Relaxed structures from a DFT study of a free-standing (001) film of 6 cation layers cut from polar orthorhombic (Pca21) HfO2; polar axis c, with 2 H2O taken up on each face per 26 Å² cell, faces named by its polarization as cut

They can include metastable forms, forms that only their symmetry keeps from distorting, and reference structures, such as a clean host or a free molecule. Many lattices were held, and may come from another functional. Learned potentials proposed many of the starting structures, and made any amorphous part.

A film (8 H, 12 Hf and 28 O atoms), relaxed in r2SCAN+rVV10:
48
Lattice="5.0147 0 0 0 5.2247 0 0 0 31.2" pbc="T T F"
H 2.692 2.547 7.009
H 2.335 5.159 7.009
O 2.266 0.76 7.511
O 2.76 3.373 7.511
H 3.687 1.073 7.796
H 1.34 3.686 7.796
O 4.521 1.474 8.231
O 0.505 4.086 8.231
Hf 1.088 0.66 9.205
Hf 3.938 3.273 9.205
O 2.476 1.959 10.114
O 2.551 4.571 10.114
O 0.038 2.086 10.616
O 4.988 4.699 10.616
Hf 3.577 0.75 11.515
Hf 1.449 3.362 11.515
O 2.949 2.49 12.557
O 2.077 5.102 12.558
O 4.585 0.697 13.291
O 0.439 3.31 13.289
Hf 3.962 2.431 14.334
Hf 1.063 5.043 14.333
O 2.479 1.108 15.219
O 2.544 3.719 15.222
O 0.038 1.208 15.743
O 4.987 3.82 15.741
Hf 1.456 2.496 16.631
Hf 3.567 5.108 16.625
O 2.942 1.609 17.675
O 2.078 4.231 17.675
O 0.435 2.444 18.405
O 4.587 5.047 18.399
Hf 3.973 1.55 19.446
Hf 1.062 4.178 19.451
O 2.549 2.834 20.298
O 2.491 0.217 20.368
O 0.051 0.352 20.852
O 4.989 2.956 20.866
Hf 3.554 4.215 21.748
Hf 1.468 1.661 21.755
O 2.98 0.735 22.793
O 2.113 3.331 22.754
H 3.726 1.211 23.249
H 0.849 3.867 23.24
O 0.269 1.487 23.468
O 4.91 4.21 23.45
H 0.051 5.157 23.73
H 0.489 2.08 24.191

A film (8 H, 12 Hf and 28 O atoms), relaxed in r2SCAN+rVV10:
48
Lattice="5.0147 0 0 0 5.2247 0 0 0 30.9" pbc="T T F"
H 2.682 2.566 6.976
H 2.328 5.177 6.977
O 2.259 0.779 7.478
O 2.75 3.392 7.478
H 3.68 1.093 7.762
H 1.328 3.705 7.762
O 4.514 1.494 8.197
O 0.495 4.107 8.197
Hf 1.08 0.68 9.171
Hf 3.929 3.292 9.171
O 2.467 1.976 10.082
O 2.541 4.589 10.082
O 0.029 2.105 10.582
O 4.98 4.717 10.583
Hf 3.569 0.767 11.483
Hf 1.44 3.379 11.483
O 2.938 2.503 12.527
O 2.072 5.115 12.527
O 4.581 0.713 13.256
O 0.428 3.326 13.256
Hf 3.954 2.444 14.301
Hf 1.056 5.056 14.302
O 2.472 1.12 15.19
O 2.537 3.732 15.19
O 0.03 1.218 15.709
O 4.98 3.83 15.71
Hf 1.446 2.506 16.598
Hf 3.564 5.118 16.598
O 2.936 1.624 17.643
O 2.074 4.236 17.643
O 0.43 2.446 18.372
O 4.579 5.058 18.373
Hf 3.948 1.57 19.416
Hf 1.062 4.182 19.416
O 2.473 0.232 20.316
O 2.537 2.845 20.316
O 0.034 0.359 20.817
O 4.975 2.971 20.817
Hf 1.422 1.656 21.728
Hf 3.587 4.269 21.727
O 3.003 0.841 22.702
O 2.007 3.454 22.702
H 3.837 1.242 23.136
H 1.173 3.855 23.137
O 0.244 1.555 23.421
O 4.765 4.167 23.421
H 0.174 2.381 23.922
H 4.834 4.992 23.924

A film (8 H, 12 Hf and 28 O atoms), relaxed in r2SCAN+rVV10:
48
Lattice="5.0147 0 0 0 5.2247 0 0 0 30.6" pbc="T T F"
H 4.973 0.003 7.005
H 0.028 2.615 7.004
H 1.469 1.127 7.485
H 3.532 3.739 7.485
O 2.146 0.412 7.557
O 2.855 3.024 7.557
O 0.309 2.27 7.858
O 4.692 4.882 7.859
Hf 3.563 1.376 8.8
Hf 1.439 3.988 8.8
O 2.28 2.405 9.948
O 2.722 5.017 9.948
O 4.828 1.109 10.407
O 0.174 3.721 10.407
Hf 1.055 2.206 11.572
Hf 3.947 4.818 11.571
O 2.489 0.961 12.507
O 2.514 3.573 12.507
O 0.007 0.817 12.962
O 4.996 3.43 12.962
Hf 3.559 2.179 13.895
Hf 1.445 4.792 13.895
O 2.794 0.567 15.011
O 2.209 3.179 15.01
O 4.717 2.104 15.589
O 0.288 4.717 15.59
Hf 3.952 0.491 16.705
Hf 1.052 3.103 16.705
O 2.49 1.854 17.638
O 2.515 4.466 17.638
O 0.008 1.708 18.093
O 4.997 4.321 18.093
Hf 1.441 0.464 19.029
Hf 3.564 3.076 19.029
O 2.681 1.56 20.194
O 2.324 4.173 20.194
O 0.215 0.261 20.651
O 4.791 2.873 20.651
Hf 3.948 1.291 21.799
Hf 1.058 3.903 21.799
O 2.187 0.397 22.742
O 2.819 3.009 22.741
O 0.351 2.254 23.042
O 4.655 4.867 23.042
H 1.027 1.539 23.114
H 3.979 4.152 23.114
H 2.468 0.051 23.596
H 2.538 2.663 23.595
